Relaxed structures: F-43m BN(100) on I-42m Cu2CdGeSe4(001)

10 cells of BN(100) on 2 of Cu2CdGeSe4(001), with [012] along [110]; the film is strained by +0.8% and +0.8% in the plane and −0.3% along its normal. The learned potential PET-MAD placed the film on the substrate, for up to three pairs of terminations. DFT then relaxed up to 6 Å on each side of the interface, with the rest of the substrate held and the rest of the film rigid, and the same atoms of each slab alone.

The strained slab of F-43m BN(100) alone (80 B and 80 N atoms), relaxed in r2SCAN+rVV10:
160
Lattice="5.754 5.754 0 -5.754 5.754 0 0 0 26.88" pbc="T T F"
B -0.052 2.819 6.743
B 3.4 3.967 6.744
B -4.653 5.118 6.749
B -1.2 6.272 6.742
B 2.245 7.42 6.745
N 1.081 2.25 7.141
N -1.184 3.382 7.141
N 2.268 4.534 7.144
N -3.518 4.55 7.139
N -0.068 5.705 7.141
N -2.333 6.837 7.137
N 3.38 6.856 7.14
N 1.114 7.988 7.138
N -1.224 9.157 7.145
N -0.032 11.44 7.143
B 0.522 1.094 8.041
B -1.78 2.242 8.039
B 1.673 3.391 8.04
B -0.629 4.545 8.037
B -2.928 5.696 8.037
B 2.823 5.697 8.041
B 0.521 6.848 8.04
B -1.78 7.995 8.039
B 1.675 9.146 8.038
B -0.627 10.298 8.041
N 0.529 3.986 8.948
N -1.784 5.106 8.95
N 3.982 5.133 8.948
N -4.073 6.286 8.948
N 0.517 9.706 8.949
N -0.636 1.656 8.951
N 1.663 6.257 8.952
N -0.622 7.437 8.952
N -2.936 8.559 8.951
N 2.832 8.586 8.952
B -0.053 2.822 9.845
B -2.354 3.971 9.848
B 3.4 3.971 9.844
B -4.658 5.121 9.842
B -1.205 6.271 9.845
B 4.548 6.27 9.847
B -3.507 7.423 9.848
B 2.247 7.423 9.846
B -0.055 8.574 9.85
B 1.096 5.12 9.85
N 1.097 2.244 10.745
N -1.205 3.395 10.745
N -3.507 4.546 10.745
N 2.247 4.546 10.745
N -0.054 5.697 10.745
N -2.356 6.847 10.745
N 3.398 6.847 10.745
N 1.097 7.998 10.745
N -1.205 9.149 10.745
N -0.054 11.451 10.745
B 0.521 1.093 11.644
B -1.78 2.244 11.644
B 1.672 3.395 11.644
B -0.629 4.546 11.644
B -2.931 5.697 11.644
B 2.823 5.697 11.644
B 0.521 6.847 11.644
B -1.78 7.998 11.644
B 1.672 9.149 11.644
B -0.63 10.3 11.644
N -0.629 1.669 12.544
N 0.521 3.97 12.544
N -1.78 5.121 12.544
N 3.974 5.121 12.544
N -4.082 6.272 12.544
N 1.672 6.272 12.544
N -0.629 7.423 12.544
N -2.931 8.574 12.544
N 2.823 8.574 12.544
N 0.521 9.724 12.544
B -0.054 2.82 13.443
B -2.356 3.97 13.443
B 3.398 3.97 13.443
B -4.657 5.121 13.443
B 1.097 5.121 13.443
B -1.205 6.272 13.443
B 4.549 6.272 13.443
B -3.506 7.423 13.443
B 2.247 7.423 13.443
B -0.054 8.574 13.443
N 1.097 2.244 14.343
N -1.205 3.395 14.343
N -3.507 4.546 14.343
N 2.247 4.546 14.343
N -0.054 5.697 14.343
N -2.356 6.847 14.343
N 3.398 6.847 14.343
N 1.097 7.998 14.343
N -1.205 9.149 14.343
N -0.054 11.451 14.343
B 0.521 1.093 15.243
B -1.78 2.244 15.243
B 1.672 3.395 15.243
B -0.629 4.546 15.243
B -2.931 5.697 15.243
B 2.823 5.697 15.243
B 0.521 6.847 15.243
B -1.78 7.998 15.243
B 1.672 9.149 15.243
B -0.63 10.3 15.243
N -0.629 1.669 16.142
N 0.521 3.97 16.142
N -1.78 5.121 16.142
N 3.974 5.121 16.142
N -4.082 6.272 16.142
N 1.672 6.272 16.142
N -0.629 7.423 16.142
N -2.931 8.574 16.142
N 2.823 8.574 16.142
N 0.521 9.724 16.142
B -0.054 2.82 17.028
B -2.356 3.97 17.029
B 3.398 3.971 17.028
B -4.657 5.122 17.028
B 1.096 5.121 17.029
B -1.205 6.272 17.028
B 4.548 6.272 17.029
B -3.507 7.423 17.029
B 2.247 7.423 17.028
B -0.055 8.573 17.029
N 1.084 2.251 17.931
N -1.191 3.388 17.932
N 2.261 4.539 17.932
N -3.519 4.552 17.931
N -0.066 5.703 17.931
N -2.342 6.84 17.932
N 3.386 6.854 17.931
N 1.111 7.991 17.932
N -1.217 9.155 17.931
N -0.04 11.444 17.932
B 0.522 1.094 18.837
B -1.779 2.244 18.837
B 1.673 3.394 18.837
B -0.629 4.547 18.837
B -2.93 5.696 18.837
B 2.824 5.698 18.837
B 0.522 6.847 18.837
B -1.78 7.999 18.837
B 1.673 9.15 18.837
B -0.628 10.299 18.837
N -0.634 1.654 19.737
N 0.53 3.983 19.74
N -1.784 5.107 19.737
N 3.982 5.133 19.74
N -4.073 6.284 19.74
N 1.668 6.257 19.737
N -0.621 7.435 19.74
N -2.935 8.559 19.737
N 2.832 8.586 19.74
N 0.517 9.71 19.737
B -2.353 3.97 20.116
B 1.099 5.121 20.116
B 4.552 6.272 20.116
B -3.504 7.423 20.116
B -0.051 8.573 20.116

The strained slab of F-43m BN(100) alone (80 B and 80 N atoms), relaxed in r2SCAN+rVV10:
160
Lattice="5.754 5.754 0 -5.754 5.754 0 0 0 28" pbc="T T F"
N -2.868 2.874 6.84
N 0.583 4.026 6.839
N 4.032 5.175 6.838
N -4.024 6.326 6.843
N -0.569 7.479 6.845
B 0.136 3.134 7.755
B -2.422 3.766 7.757
B 3.586 4.282 7.755
B 1.029 4.921 7.754
B -4.469 5.433 7.758
B 4.48 6.067 7.754
B -1.016 6.585 7.76
B -3.576 7.22 7.758
B 2.44 7.735 7.756
B -0.122 8.371 7.76
N 1.156 2.3 8.596
N -1.142 3.448 8.597
N -3.445 4.6 8.596
N 2.307 4.601 8.595
N -5.749 5.754 8.595
N 0.007 5.751 8.597
N -2.296 6.903 8.598
N 3.461 6.901 8.595
N 1.159 8.049 8.594
N -1.149 9.202 8.596
B 0.567 1.156 9.507
B -1.708 2.292 9.508
B 1.748 3.442 9.506
B -0.584 4.609 9.507
B -2.855 5.743 9.508
B 2.869 5.758 9.507
B 0.597 6.894 9.507
B -1.734 8.059 9.51
B 1.714 9.211 9.504
B -0.554 10.346 9.502
N -0.571 1.723 10.406
N -2.875 2.875 10.405
N 0.582 4.024 10.404
N -1.72 5.175 10.408
N 4.036 5.174 10.404
N -4.022 6.326 10.405
N 1.733 6.325 10.407
N -0.567 7.475 10.406
N -2.872 8.628 10.407
N 0.579 9.78 10.407
B 0.005 2.874 11.304
B -2.297 4.025 11.304
B 3.457 4.025 11.304
B -4.598 5.176 11.304
B 1.156 5.176 11.304
B -1.146 6.326 11.304
B 4.608 6.326 11.304
B -3.448 7.477 11.304
B 2.306 7.477 11.304
B 0.005 8.628 11.304
N 1.156 2.299 12.204
N -1.146 3.449 12.204
N -3.448 4.6 12.204
N 2.306 4.6 12.204
N -5.749 5.751 12.204
N 0.005 5.751 12.204
N -2.297 6.902 12.204
N 3.457 6.902 12.204
N 1.156 8.053 12.204
N -1.146 9.203 12.204
B 0.58 1.148 13.103
B -1.722 2.299 13.103
B 1.731 3.449 13.103
B -0.571 4.6 13.103
B -2.872 5.751 13.103
B 2.882 5.751 13.103
B 0.58 6.902 13.103
B -1.722 8.053 13.103
B 1.731 9.203 13.103
B -0.571 10.354 13.103
N -0.571 1.723 14.003
N -2.872 2.874 14.003
N 0.58 4.025 14.003
N -1.722 5.176 14.003
N 4.033 5.176 14.003
N -4.023 6.326 14.003
N 1.731 6.326 14.003
N -0.571 7.477 14.003
N -2.872 8.628 14.003
N 0.58 9.779 14.003
B 0.005 2.874 14.902
B -2.297 4.025 14.902
B 3.457 4.025 14.902
B -4.598 5.176 14.902
B 1.156 5.176 14.902
B -1.146 6.326 14.902
B 4.608 6.326 14.902
B -3.448 7.477 14.902
B 2.306 7.477 14.902
B 0.005 8.628 14.902
N 1.156 2.299 15.802
N -1.146 3.449 15.802
N -3.448 4.6 15.802
N 2.306 4.6 15.802
N -5.749 5.751 15.802
N 0.005 5.751 15.802
N -2.297 6.902 15.802
N 3.457 6.902 15.802
N 1.156 8.053 15.802
N -1.146 9.203 15.802
B 0.58 1.148 16.702
B -1.722 2.299 16.702
B 1.731 3.449 16.702
B -0.571 4.6 16.702
B -2.872 5.751 16.702
B 2.882 5.751 16.702
B 0.58 6.902 16.702
B -1.722 8.053 16.702
B 1.731 9.203 16.702
B -0.571 10.354 16.702
N -0.57 1.723 17.608
N -2.871 2.874 17.598
N 0.582 4.025 17.598
N -1.72 5.175 17.608
N 4.034 5.175 17.598
N -4.022 6.326 17.598
N 1.732 6.326 17.608
N -0.569 7.477 17.598
N -2.871 8.627 17.608
N 0.581 9.778 17.608
B 0.016 2.894 18.485
B -2.305 4.005 18.485
B 3.468 4.045 18.485
B -4.587 5.196 18.485
B 1.147 5.156 18.485
B -1.135 6.346 18.485
B 4.599 6.307 18.485
B -3.456 7.457 18.485
B 2.317 7.497 18.485
B -0.004 8.608 18.485
N 1.158 2.298 19.406
N -1.144 3.449 19.406
N -3.445 4.599 19.406
N 2.308 4.6 19.406
N -5.747 5.751 19.406
N 0.008 5.75 19.406
N -2.295 6.902 19.406
N 3.46 6.901 19.406
N 1.158 8.053 19.406
N -1.143 9.203 19.406
B 0.324 1.277 20.225
B -1.458 2.168 20.226
B 1.994 3.319 20.226
B -0.827 4.73 20.225
B -2.609 5.62 20.226
B 2.626 5.881 20.225
B 0.843 6.771 20.226
B -1.978 8.182 20.225
B 1.475 9.333 20.225
B -0.308 10.223 20.226
N -0.566 1.725 21.175
N -1.717 5.177 21.175
N 1.736 6.328 21.175
N -2.868 8.63 21.175
N 0.585 9.78 21.175
